Relaxed crystal structures

Sc7TaB24O48 (P1), relaxed in r2SCAN:
{"group": "P1", "cell": {"a": 10.163, "b": 10.184, "c": 10.989, "alpha": 109.24, "beta": 104.83, "gamma": 111.75}, "sites": [["Ta", "1a", 0.0065, 1.0081, 0.9985], ["Sc", "1a", 0.5089, 0.0103, 0.5], ["Sc", "1a", 0.256, 0.5071, 0.2468], ["Sc", "1a", 0.7585, 0.5077, 0.7445], ["Sc", "1a", 0.2581, 0.0092, 0.748], ["Sc", "1a", 0.759, 0.0144, 0.2512], ["Sc", "1a", 0.5101, 0.5115, 0.0005], ["Sc", "1a", 0.0111, 0.5129, 0.5009], ["B", "1a", 0.6911, 0.438, 0.2467], ["B", "1a", 0.6889, 0.468, 0.4825], ["B", "1a", 0.5062, 0.2099, -0.0003], ["B", "1a", 0.1922, 0.4367, 0.7475], ["B", "1a", 0.1893, 0.4657, 0.9836], ["B", "1a", 1.0096, 0.2109, 0.5], ["B", "1a", 0.9369, 0.9465, 0.5009], ["B", "1a", 0.9556, 1.0072, 0.7454], ["B", "1a", 0.7311, 0.7089, 0.2638], ["B", "1a", 0.4359, 0.9466, 0.0034], ["B", "1a", 0.4558, 1.0104, 0.2506], ["B", "1a", 0.2314, 0.7071, 0.7655], ["B", "1a", 0.9361, 0.4462, 0.0019], ["B", "1a", 0.9577, 0.5108, 0.2497], ["B", "1a", 0.7292, 0.2063, 0.765], ["B", "1a", 0.436, 0.4463, 0.5032], ["B", "1a", 0.46, 0.5118, 0.7512], ["B", "1a", 0.2252, 0.2054, 0.2693], ["B", "1a", 0.1875, 0.9323, 0.2473], ["B", "1a", 0.1882, 0.9626, 0.4838], ["B", "1a", 1.0104, 0.7086, -0.0051], ["B", "1a", 0.6886, 0.9352, 0.7471], ["B", "1a", 0.6925, 0.9744, 0.989], ["B", "1a", 0.5047, 0.7084, 0.4988], ["O", "1a", 0.5968, 0.4693, 0.5572], ["O", "1a", 0.4272, 0.0423, 0.9279], ["O", "1a", 0.6239, 0.2834, 0.1288], ["O", "1a", 0.6244, 0.4296, 0.3454], ["O", "1a", 0.174, 0.2633, 0.181], ["O", "1a", 0.5965, 0.0289, 0.3307], ["O", "1a", 0.0968, 0.4692, 0.0576], ["O", "1a", 0.9308, 0.0433, 0.4261], ["O", "1a", 0.1269, 0.283, 0.629], ["O", "1a", 0.1255, 0.4254, 0.8459], ["O", "1a", 0.6815, 0.2653, 0.6765], ["O", "1a", 0.0921, 0.0171, 0.8221], ["O", "1a", 0.8615, 1.0021, 0.8192], ["O", "1a", 0.6595, 0.5422, 0.1897], ["O", "1a", 0.8268, 0.7819, 0.4022], ["O", "1a", 0.9001, 0.9998, 0.6185], ["O", "1a", 0.4447, 0.7693, 0.4189], ["O", "1a", 0.8356, 0.5038, 0.5686], ["O", "1a", 0.3601, 1.0025, 0.3226], ["O", "1a", 0.1585, 0.5405, 0.6915], ["O", "1a", 0.3273, 0.7813, 0.9041], ["O", "1a", 0.3998, 0.9983, 0.1216], ["O", "1a", 0.9557, 0.7697, 0.9109], ["O", "1a", 0.3359, 0.5022, 0.0707], ["O", "1a", 0.8628, 0.5038, 0.3222], ["O", "1a", 0.6552, 0.0395, 0.6919], ["O", "1a", 0.826, 0.2809, 0.9031], ["O", "1a", 0.9016, 0.4993, 0.1207], ["O", "1a", 0.4447, 0.27, 0.9197], ["O", "1a", 0.8427, 0.0223, 0.081], ["O", "1a", 0.3645, 0.5045, 0.8235], ["O", "1a", 0.1502, 0.0387, 0.1967], ["O", "1a", 0.326, 0.2806, 0.4061], ["O", "1a", 0.4028, 0.5004, 0.6226], ["O", "1a", 0.9467, 0.2721, 0.4221], ["O", "1a", 0.3363, 0.0033, 0.5711], ["O", "1a", 0.097, 0.9689, 0.5586], ["O", "1a", 0.927, 0.5415, 0.9252], ["O", "1a", 0.1243, 0.7822, 0.1255], ["O", "1a", 0.1213, 0.9139, 0.3443], ["O", "1a", 0.6823, 0.769, 0.1771], ["O", "1a", 0.0977, 0.5279, 0.3289], ["O", "1a", 0.5978, 0.972, 0.0607], ["O", "1a", 0.4253, 0.5407, 0.4266], ["O", "1a", 0.6208, 0.7811, 0.6288], ["O", "1a", 0.6281, 0.9269, 0.8497], ["O", "1a", 0.1834, 0.7662, 0.6773], ["O", "1a", 0.6004, 0.5287, 0.8293]]}

AgSc7B24O48 (P1), relaxed in r2SCAN:
{"group": "P1", "cell": {"a": 10.28, "b": 10.259, "c": 10.957, "alpha": 110.18, "beta": 105.05, "gamma": 110.68}, "sites": [["Ag", "1a", 0.0084, 1.0071, 0.9999], ["Sc", "1a", 0.5115, 0.0104, 0.5006], ["Sc", "1a", 0.2584, 0.5149, 0.2525], ["Sc", "1a", 0.7523, 0.5031, 0.7467], ["Sc", "1a", 0.2618, 0.0053, 0.7443], ["Sc", "1a", 0.7564, 0.0065, 0.251], ["Sc", "1a", 0.5058, 0.5058, 0.0008], ["Sc", "1a", 0.0068, 0.5076, 0.5013], ["B", "1a", 0.6944, 0.438, 0.2465], ["B", "1a", 0.6927, 0.4712, 0.4851], ["B", "1a", 0.5082, 0.2078, -0.0018], ["B", "1a", 0.1944, 0.4373, 0.7468], ["B", "1a", 0.1931, 0.4709, 0.9858], ["B", "1a", 1.0089, 0.209, 0.4983], ["B", "1a", 0.9453, 0.9475, 0.4987], ["B", "1a", 0.9656, 1.0095, 0.7465], ["B", "1a", 0.7356, 0.7069, 0.2624], ["B", "1a", 0.4441, 0.9471, 0], ["B", "1a", 0.4594, 1.007, 0.2479], ["B", "1a", 0.2372, 0.7065, 0.7623], ["B", "1a", 0.9422, 0.4495, 0.0037], ["B", "1a", 0.9593, 0.5102, 0.2515], ["B", "1a", 0.7367, 0.2074, 0.7654], ["B", "1a", 0.4429, 0.4526, 0.5056], ["B", "1a", 0.459, 0.5087, 0.752], ["B", "1a", 0.2368, 0.2153, 0.2683], ["B", "1a", 0.1959, 0.9407, 0.2434], ["B", "1a", 0.1953, 0.9708, 0.4814], ["B", "1a", 1.0036, 0.7073, -0.0061], ["B", "1a", 0.7023, 0.9393, 0.7474], ["B", "1a", 0.6989, 0.9715, 0.9883], ["B", "1a", 0.5122, 0.7117, 0.5006], ["O", "1a", 0.6014, 0.4743, 0.5598], ["O", "1a", 0.433, 0.0413, 0.9249], ["O", "1a", 0.626, 0.2824, 0.1278], ["O", "1a", 0.6306, 0.4362, 0.3476], ["O", "1a", 0.1855, 0.279, 0.1884], ["O", "1a", 0.597, 0.0237, 0.3301], ["O", "1a", 0.1027, 0.4771, 0.061], ["O", "1a", 0.933, 0.0423, 0.4245], ["O", "1a", 0.1285, 0.2831, 0.6267], ["O", "1a", 0.1301, 0.4316, 0.847], ["O", "1a", 0.6809, 0.2627, 0.6771], ["O", "1a", 0.103, 0.022, 0.8197], ["O", "1a", 0.8732, 1.0078, 0.8196], ["O", "1a", 0.6634, 0.541, 0.1889], ["O", "1a", 0.841, 0.783, 0.3987], ["O", "1a", 0.9093, 1.0002, 0.6179], ["O", "1a", 0.4478, 0.7711, 0.4221], ["O", "1a", 0.8356, 0.5016, 0.5708], ["O", "1a", 0.3639, 0.9997, 0.3185], ["O", "1a", 0.162, 0.5406, 0.6902], ["O", "1a", 0.3414, 0.7826, 0.8992], ["O", "1a", 0.4074, 0.9974, 0.1189], ["O", "1a", 0.9306, 0.7538, 0.9066], ["O", "1a", 0.3372, 0.5049, 0.0729], ["O", "1a", 0.8629, 0.4992, 0.3212], ["O", "1a", 0.6663, 0.0418, 0.6915], ["O", "1a", 0.8379, 0.2846, 0.9033], ["O", "1a", 0.9065, 0.502, 0.1228], ["O", "1a", 0.444, 0.2662, 0.9187], ["O", "1a", 0.8401, 0.0084, 0.0845], ["O", "1a", 0.3632, 0.5001, 0.8223], ["O", "1a", 0.1708, 0.051, 0.1923], ["O", "1a", 0.3365, 0.2878, 0.4065], ["O", "1a", 0.4094, 0.507, 0.6261], ["O", "1a", 0.9419, 0.2676, 0.4212], ["O", "1a", 0.3394, 0.0037, 0.5679], ["O", "1a", 0.1047, 0.9725, 0.5559], ["O", "1a", 0.9277, 0.541, 0.9259], ["O", "1a", 0.1257, 0.788, 0.1209], ["O", "1a", 0.1322, 0.9349, 0.3436], ["O", "1a", 0.679, 0.7642, 0.1773], ["O", "1a", 0.0981, 0.529, 0.3326], ["O", "1a", 0.6045, 0.9733, 0.0594], ["O", "1a", 0.4305, 0.5458, 0.4299], ["O", "1a", 0.6348, 0.7854, 0.6271], ["O", "1a", 0.6424, 0.9332, 0.8501], ["O", "1a", 0.1841, 0.7637, 0.6751], ["O", "1a", 0.5945, 0.5191, 0.8296]]}

AgSc7B24O48 (C2), relaxed in PBE0:
{"group": "C2", "cell": {"a": 17.156, "b": 11.842, "c": 12.178, "beta": 131.25}, "sites": [["Ag", "2a", 0, 0, 0], ["Sc", "2a", 0, 0.4968, 0], ["Sc", "2b", 0, 0.5024, 0.5], ["Sc", "2b", 0, 0.9988, 0.5], ["Sc", "4c", 0.001, 0.2524, 0.7462], ["Sc", "4c", 0.0015, 0.7462, 0.2527], ["B", "4c", 0.1434, 0.8493, 0.0035], ["B", "4c", 0.1459, 0.1024, 0.26], ["B", "4c", 0.1467, 0.5985, 0.2546], ["B", "4c", 0.1471, 0.8492, 0.5056], ["B", "4c", 0.1476, 0.0999, 0.7544], ["B", "4c", 0.1475, 0.3485, 0.0059], ["B", "4c", 0.1482, 0.3518, 0.5083], ["B", "4c", 0.148, 0.5989, 0.7579], ["B", "4c", 0.2471, 0.9502, 0.2486], ["B", "4c", 0.2495, 0.6983, 0.0019], ["B", "4c", 0.2498, 0.1989, 0.5031], ["B", "4c", 0.2498, 0.446, 0.2501], ["O", "4c", 0.0403, 0.8787, 0.9141], ["O", "4c", 0.0455, 0.6308, 0.1745], ["O", "4c", 0.0463, 0.6326, 0.6735], ["O", "4c", 0.0461, 0.8823, 0.4251], ["O", "4c", 0.0469, 0.1353, 0.6715], ["O", "4c", 0.0469, 0.1386, 0.1843], ["O", "4c", 0.0467, 0.3834, 0.9236], ["O", "4c", 0.0473, 0.3865, 0.4272], ["O", "4c", 0.1548, 0.7683, 0.9319], ["O", "4c", 0.1559, 0.0245, 0.1842], ["O", "4c", 0.1563, 0.5164, 0.1819], ["O", "4c", 0.1568, 0.0162, 0.6829], ["O", "4c", 0.1567, 0.2694, 0.4352], ["O", "4c", 0.1568, 0.7689, 0.4311], ["O", "4c", 0.1579, 0.2695, 0.9311], ["O", "4c", 0.1585, 0.5185, 0.6849], ["O", "4c", 0.2262, 0.8826, 0.1352], ["O", "4c", 0.2323, 0.3772, 0.1397], ["O", "4c", 0.2317, 0.6294, 0.8913], ["O", "4c", 0.2323, 0.6323, 0.3847], ["O", "4c", 0.2325, 0.1298, 0.3931], ["O", "4c", 0.2331, 0.1316, 0.8864], ["O", "4c", 0.2326, 0.8794, 0.638], ["O", "4c", 0.2343, 0.3827, 0.6399]]}

Sc7MoB24O48 (P1), relaxed in r2SCAN:
{"group": "P1", "cell": {"a": 10.205, "b": 10.238, "c": 10.971, "alpha": 110.49, "beta": 104.94, "gamma": 110.5}, "sites": [["Mo", "1a", 0.0079, 1.0083, 0.9994], ["Sc", "1a", 0.5099, 0.0107, 0.4995], ["Sc", "1a", 0.2586, 0.5136, 0.2537], ["Sc", "1a", 0.756, 0.5078, 0.7503], ["Sc", "1a", 0.2609, 0.0058, 0.7499], ["Sc", "1a", 0.7587, 0.0059, 0.2529], ["Sc", "1a", 0.5049, 0.5051, -0.0008], ["Sc", "1a", 0.0058, 0.5051, 0.4988], ["B", "1a", 0.6877, 0.4462, 0.254], ["B", "1a", 0.7086, 0.511, 0.5025], ["B", "1a", 0.483, 0.2057, 0.0153], ["B", "1a", 0.1883, 0.4467, 0.7546], ["B", "1a", 0.2085, 0.5116, 1.0033], ["B", "1a", 0.9829, 0.2058, 0.5165], ["B", "1a", 0.9452, 0.9348, 0.4959], ["B", "1a", 0.9438, 0.9638, 0.7326], ["B", "1a", 0.7569, 0.7058, 0.2482], ["B", "1a", 0.4458, 0.9365, -0.003], ["B", "1a", 0.4414, 0.9693, 0.2347], ["B", "1a", 0.2584, 0.7065, 0.7488], ["B", "1a", 0.9445, 0.4436, 0], ["B", "1a", 0.9412, 0.4721, 0.2371], ["B", "1a", 0.759, 0.2111, 0.7519], ["B", "1a", 0.4446, 0.4435, 0.5004], ["B", "1a", 0.441, 0.4699, 0.7369], ["B", "1a", 0.2589, 0.2157, 0.2524], ["B", "1a", 0.1903, 0.9525, 0.254], ["B", "1a", 0.2109, 1.0111, 0.5018], ["B", "1a", 0.9799, 0.7108, 0.0131], ["B", "1a", 0.6935, 0.9507, 0.7563], ["B", "1a", 0.7139, 1.0088, 1.0062], ["B", "1a", 0.4844, 0.712, 0.518], ["O", "1a", 0.6145, 0.5071, 0.5756], ["O", "1a", 0.4143, 0.0397, 0.94], ["O", "1a", 0.5808, 0.2812, 0.1545], ["O", "1a", 0.654, 0.5023, 0.3743], ["O", "1a", 0.1928, 0.2736, 0.1732], ["O", "1a", 0.5861, 0.0033, 0.3226], ["O", "1a", 0.1145, 0.5086, 0.0762], ["O", "1a", 0.9113, 0.0394, 0.4422], ["O", "1a", 0.0822, 0.2814, 0.6551], ["O", "1a", 0.1538, 0.5016, 0.8745], ["O", "1a", 0.6945, 0.2677, 0.6702], ["O", "1a", 0.088, -0.0047, 0.819], ["O", "1a", 0.8532, 0.9707, 0.8078], ["O", "1a", 0.6758, 0.5392, 0.178], ["O", "1a", 0.8805, 0.7812, 0.3745], ["O", "1a", 0.8795, 0.9256, 0.5947], ["O", "1a", 0.4333, 0.7696, 0.4303], ["O", "1a", 0.8458, 0.523, 0.5801], ["O", "1a", 0.3492, 0.9726, 0.3088], ["O", "1a", 0.1761, 0.5399, 0.6788], ["O", "1a", 0.3798, 0.7815, 0.8768], ["O", "1a", 0.3796, 0.9312, 0.0964], ["O", "1a", 0.9228, 0.7624, 0.9212], ["O", "1a", 0.3461, 0.5247, 0.0817], ["O", "1a", 0.8474, 0.4686, 0.3097], ["O", "1a", 0.6805, 0.0444, 0.6813], ["O", "1a", 0.8783, 0.2877, 0.8812], ["O", "1a", 0.88, 0.4397, 0.1005], ["O", "1a", 0.4302, 0.263, 0.9281], ["O", "1a", 0.85, 0.0212, 0.0888], ["O", "1a", 0.3482, 0.4697, 0.8105], ["O", "1a", 0.1818, 0.0493, 0.1807], ["O", "1a", 0.379, 0.2891, 0.3803], ["O", "1a", 0.3796, 0.4372, 0.6002], ["O", "1a", 0.9307, 0.2633, 0.4293], ["O", "1a", 0.3495, 0.0261, 0.5804], ["O", "1a", 0.115, 1.0001, 0.5726], ["O", "1a", 0.9103, 0.5449, 0.9414], ["O", "1a", 0.0807, 0.7895, 0.1511], ["O", "1a", 0.1572, 1.0062, 0.375], ["O", "1a", 0.6914, 0.7643, 0.1697], ["O", "1a", 0.0863, 0.5065, 0.3241], ["O", "1a", 0.6156, 1, 0.0745], ["O", "1a", 0.4109, 0.5459, 0.4439], ["O", "1a", 0.5842, 0.7868, 0.6564], ["O", "1a", 0.6654, 1.0062, 0.8802], ["O", "1a", 0.1959, 0.7651, 0.6683], ["O", "1a", 0.5851, 0.5015, 0.8228]]}

PdSc7B24O48 (P1), relaxed in r2SCAN:
{"group": "P1", "cell": {"a": 10.158, "b": 10.218, "c": 10.985, "alpha": 110.17, "beta": 105.27, "gamma": 110.34}, "sites": [["Pd", "1a", 0.0027, 1.0033, 0.9969], ["Sc", "1a", 0.5105, 0.0115, 0.4982], ["Sc", "1a", 0.2615, 0.5193, 0.2556], ["Sc", "1a", 0.7553, 0.5045, 0.7477], ["Sc", "1a", 0.2647, 0.008, 0.7478], ["Sc", "1a", 0.7583, 0.0078, 0.2548], ["Sc", "1a", 0.5061, 0.5076, -0.0011], ["Sc", "1a", 0.0069, 0.5068, 0.4984], ["B", "1a", 0.6862, 0.4463, 0.2535], ["B", "1a", 0.7059, 0.5073, 0.5002], ["B", "1a", 0.484, 0.2077, 0.0139], ["B", "1a", 0.187, 0.4479, 0.7552], ["B", "1a", 0.209, 0.5142, 1.0039], ["B", "1a", 0.9803, 0.2069, 0.5183], ["B", "1a", 0.9432, 0.9359, 0.4986], ["B", "1a", 0.9502, 0.9642, 0.7369], ["B", "1a", 0.7559, 0.7077, 0.2501], ["B", "1a", 0.4452, 0.9387, -0.0034], ["B", "1a", 0.4377, 0.9726, 0.2332], ["B", "1a", 0.2586, 0.7083, 0.7493], ["B", "1a", 0.9436, 0.4418, 0.0005], ["B", "1a", 0.9411, 0.4724, 0.2376], ["B", "1a", 0.7604, 0.2088, 0.7526], ["B", "1a", 0.4403, 0.4389, 0.4983], ["B", "1a", 0.4392, 0.4678, 0.7354], ["B", "1a", 0.2533, 0.2188, 0.2484], ["B", "1a", 0.1828, 0.9521, 0.2502], ["B", "1a", 0.2075, 1.0121, 0.4983], ["B", "1a", 0.9767, 0.7078, 0.0096], ["B", "1a", 0.6949, 0.9487, 0.7583], ["B", "1a", 0.7147, 1.0085, 1.0073], ["B", "1a", 0.4873, 0.712, 0.5205], ["O", "1a", 0.6103, 0.499, 0.5717], ["O", "1a", 0.4176, 0.0423, 0.9382], ["O", "1a", 0.5792, 0.2821, 0.1536], ["O", "1a", 0.651, 0.5005, 0.3727], ["O", "1a", 0.1968, 0.2848, 0.1749], ["O", "1a", 0.5825, 0.0048, 0.3219], ["O", "1a", 0.1148, 0.5108, 0.0768], ["O", "1a", 0.9058, 0.0404, 0.4463], ["O", "1a", 0.08, 0.283, 0.6567], ["O", "1a", 0.1525, 0.5028, 0.8745], ["O", "1a", 0.6949, 0.2641, 0.6689], ["O", "1a", 0.0954, -0.0033, 0.8193], ["O", "1a", 0.8597, 0.9704, 0.8132], ["O", "1a", 0.6759, 0.5413, 0.179], ["O", "1a", 0.8777, 0.7825, 0.378], ["O", "1a", 0.8809, 0.9252, 0.5995], ["O", "1a", 0.4377, 0.7725, 0.4342], ["O", "1a", 0.8449, 0.5212, 0.5784], ["O", "1a", 0.3443, 0.9759, 0.306], ["O", "1a", 0.1759, 0.5418, 0.6797], ["O", "1a", 0.3786, 0.783, 0.8786], ["O", "1a", 0.3778, 0.9362, 0.0954], ["O", "1a", 0.9211, 0.7543, 0.9128], ["O", "1a", 0.3488, 0.5301, 0.0827], ["O", "1a", 0.8466, 0.4688, 0.3096], ["O", "1a", 0.6831, 0.0423, 0.6828], ["O", "1a", 0.8791, 0.2864, 0.8825], ["O", "1a", 0.8784, 0.4359, 0.0999], ["O", "1a", 0.4328, 0.2658, 0.9262], ["O", "1a", 0.8509, 0.0227, 0.0926], ["O", "1a", 0.3474, 0.4702, 0.8101], ["O", "1a", 0.1715, 0.0512, 0.175], ["O", "1a", 0.3719, 0.2853, 0.3766], ["O", "1a", 0.3754, 0.4314, 0.5978], ["O", "1a", 0.9302, 0.2641, 0.4293], ["O", "1a", 0.348, 0.0272, 0.5755], ["O", "1a", 0.1143, 1.0025, 0.5718], ["O", "1a", 0.9069, 0.542, 0.9413], ["O", "1a", 0.0752, 0.7899, 0.1486], ["O", "1a", 0.1497, 1.0052, 0.3707], ["O", "1a", 0.6917, 0.767, 0.171], ["O", "1a", 0.0881, 0.511, 0.3263], ["O", "1a", 0.6158, 1.0012, 0.0753], ["O", "1a", 0.4105, 0.5464, 0.446], ["O", "1a", 0.5891, 0.785, 0.6585], ["O", "1a", 0.6657, 1.003, 0.8801], ["O", "1a", 0.1985, 0.7671, 0.6669], ["O", "1a", 0.5847, 0.5008, 0.8212]]}

AuSc7B24O48 (C2), relaxed in r2SCAN:
{"group": "C2", "cell": {"a": 16.842, "b": 11.174, "c": 12.665, "beta": 131.03}, "sites": [["Au", "2a", 0, 0, 0], ["Sc", "2a", 0, 0.5613, 0], ["Sc", "2b", 0, 0.0626, 0.5], ["Sc", "2b", 0, 0.5453, 0.5], ["Sc", "4c", 0.0031, 0.3055, 0.249], ["Sc", "4c", 0.0026, 0.802, 0.7381], ["B", "4c", 0.1411, 0.1292, 0.2561], ["B", "4c", 0.1451, 0.392, 0.0091], ["B", "4c", 0.1448, 0.6414, 0.2616], ["B", "4c", 0.1468, 0.1403, 0.7611], ["B", "4c", 0.1483, 0.8879, 0.5148], ["B", "4c", 0.1504, 0.3761, 0.5118], ["B", "4c", 0.151, 0.8903, 0.9971], ["B", "4c", 0.1548, 0.6308, 0.7584], ["B", "4c", 0.245, 0.2261, 0.0032], ["B", "4c", 0.2463, 0.9608, 0.2472], ["B", "4c", 0.2475, 0.7207, 0.5061], ["B", "4c", 0.2482, 0.4847, 0.2488], ["O", "4c", 0.0465, 0.4424, 0.9251], ["O", "4c", 0.0469, 0.6942, 0.1797], ["O", "4c", 0.0477, 0.1893, 0.6752], ["O", "4c", 0.0484, 0.9359, 0.431], ["O", "4c", 0.0503, 0.1883, 0.1853], ["O", "4c", 0.0534, 0.4307, 0.4307], ["O", "4c", 0.0542, 0.6782, 0.6727], ["O", "4c", 0.0576, 0.953, 0.9046], ["O", "4c", 0.1443, 0.0288, 0.1877], ["O", "4c", 0.1541, 0.3062, 0.9374], ["O", "4c", 0.1541, 0.7977, 0.4437], ["O", "4c", 0.1552, 0.5635, 0.1846], ["O", "4c", 0.1576, 0.0604, 0.6863], ["O", "4c", 0.1584, 0.8024, 0.9265], ["O", "4c", 0.1598, 0.2982, 0.4349], ["O", "4c", 0.1632, 0.5425, 0.6885], ["O", "4c", 0.2262, 0.6473, 0.3984], ["O", "4c", 0.2258, 0.8971, 0.1349], ["O", "4c", 0.2285, 0.1537, 0.8978], ["O", "4c", 0.2295, 0.4118, 0.1424], ["O", "4c", 0.2319, 0.3824, 0.6492], ["O", "4c", 0.2326, 0.1477, 0.3859], ["O", "4c", 0.2344, 0.9113, 0.6456], ["O", "4c", 0.2389, 0.6539, 0.8909]]}

Sc7ZrB24O48 (P1), relaxed in r2SCAN:
{"group": "P1", "cell": {"a": 10.162, "b": 10.315, "c": 11.028, "alpha": 110.19, "beta": 104.67, "gamma": 111.66}, "sites": [["Zr", "1a", 0.0121, 1.0004, 0.9901], ["Sc", "1a", 0.5106, 0.0034, 0.4971], ["Sc", "1a", 0.2558, 0.5016, 0.2487], ["Sc", "1a", 0.7568, 0.501, 0.7464], ["Sc", "1a", 0.2622, 0.0071, 0.7461], ["Sc", "1a", 0.7616, 0.0098, 0.2474], ["Sc", "1a", 0.5094, 0.5077, 0.0011], ["Sc", "1a", 0.0108, 0.5095, 0.5016], ["B", "1a", 0.6934, 0.4436, 0.2514], ["B", "1a", 0.6917, 0.4721, 0.4874], ["B", "1a", 0.507, 0.2114, 0.0027], ["B", "1a", 0.194, 0.442, 0.7512], ["B", "1a", 0.1898, 0.4658, 0.9859], ["B", "1a", 1.0114, 0.2132, 0.5009], ["B", "1a", 0.9427, 0.9526, 0.5008], ["B", "1a", 0.9579, 1.0133, 0.7435], ["B", "1a", 0.7348, 0.7104, 0.2638], ["B", "1a", 0.4397, 0.9513, 0.0062], ["B", "1a", 0.4609, 1.0112, 0.2528], ["B", "1a", 0.2334, 0.7095, 0.7673], ["B", "1a", 0.936, 0.4441, 0.0052], ["B", "1a", 0.9595, 0.5111, 0.2538], ["B", "1a", 0.7278, 0.205, 0.7656], ["B", "1a", 0.438, 0.4482, 0.5072], ["B", "1a", 0.4607, 0.5116, 0.7544], ["B", "1a", 0.2286, 0.2046, 0.2707], ["B", "1a", 0.1938, 0.9354, 0.2496], ["B", "1a", 0.1931, 0.9664, 0.4852], ["B", "1a", 1.0124, 0.7032, -0.0008], ["B", "1a", 0.6926, 0.9403, 0.7484], ["B", "1a", 0.6958, 0.9764, 0.9896], ["B", "1a", 0.5075, 0.7076, 0.5011], ["O", "1a", 0.5999, 0.4731, 0.5623], ["O", "1a", 0.4279, 0.0444, 0.9309], ["O", "1a", 0.6237, 0.2873, 0.1336], ["O", "1a", 0.629, 0.4408, 0.3521], ["O", "1a", 0.1782, 0.263, 0.1848], ["O", "1a", 0.5988, 0.023, 0.3294], ["O", "1a", 0.0959, 0.4642, 0.0591], ["O", "1a", 0.9355, 0.0463, 0.4258], ["O", "1a", 0.1275, 0.2876, 0.6319], ["O", "1a", 0.128, 0.4339, 0.8502], ["O", "1a", 0.6813, 0.2619, 0.6766], ["O", "1a", 0.094, 0.0203, 0.8182], ["O", "1a", 0.8672, 1.0128, 0.8203], ["O", "1a", 0.6615, 0.5441, 0.1922], ["O", "1a", 0.8349, 0.7876, 0.4019], ["O", "1a", 0.9029, 1.0055, 0.6171], ["O", "1a", 0.4463, 0.7645, 0.4192], ["O", "1a", 0.8364, 0.5014, 0.5714], ["O", "1a", 0.3664, 1.0053, 0.326], ["O", "1a", 0.1605, 0.5434, 0.6942], ["O", "1a", 0.3305, 0.7861, 0.9063], ["O", "1a", 0.4055, 1.0038, 0.1261], ["O", "1a", 0.9535, 0.7608, 0.9159], ["O", "1a", 0.335, 0.4974, 0.071], ["O", "1a", 0.8654, 0.5078, 0.327], ["O", "1a", 0.6552, 0.039, 0.691], ["O", "1a", 0.8225, 0.28, 0.9051], ["O", "1a", 0.9044, 0.5006, 0.1256], ["O", "1a", 0.4461, 0.268, 0.9202], ["O", "1a", 0.8427, 0.0159, 0.0793], ["O", "1a", 0.3667, 0.5086, 0.8279], ["O", "1a", 0.1569, 0.0381, 0.1968], ["O", "1a", 0.3289, 0.2822, 0.4091], ["O", "1a", 0.4055, 0.5034, 0.6273], ["O", "1a", 0.9475, 0.2712, 0.4221], ["O", "1a", 0.3386, -0.001, 0.5706], ["O", "1a", 0.1039, 0.9777, 0.5614], ["O", "1a", 0.9274, 0.5375, 0.9295], ["O", "1a", 0.1306, 0.782, 0.1292], ["O", "1a", 0.1269, 0.9213, 0.3464], ["O", "1a", 0.6838, 0.7659, 0.1753], ["O", "1a", 0.0976, 0.524, 0.3314], ["O", "1a", 0.6014, 0.977, 0.0618], ["O", "1a", 0.426, 0.5408, 0.4314], ["O", "1a", 0.6272, 0.785, 0.6309], ["O", "1a", 0.6324, 0.9342, 0.851], ["O", "1a", 0.1843, 0.7656, 0.6784], ["O", "1a", 0.5983, 0.5218, 0.8299]]}
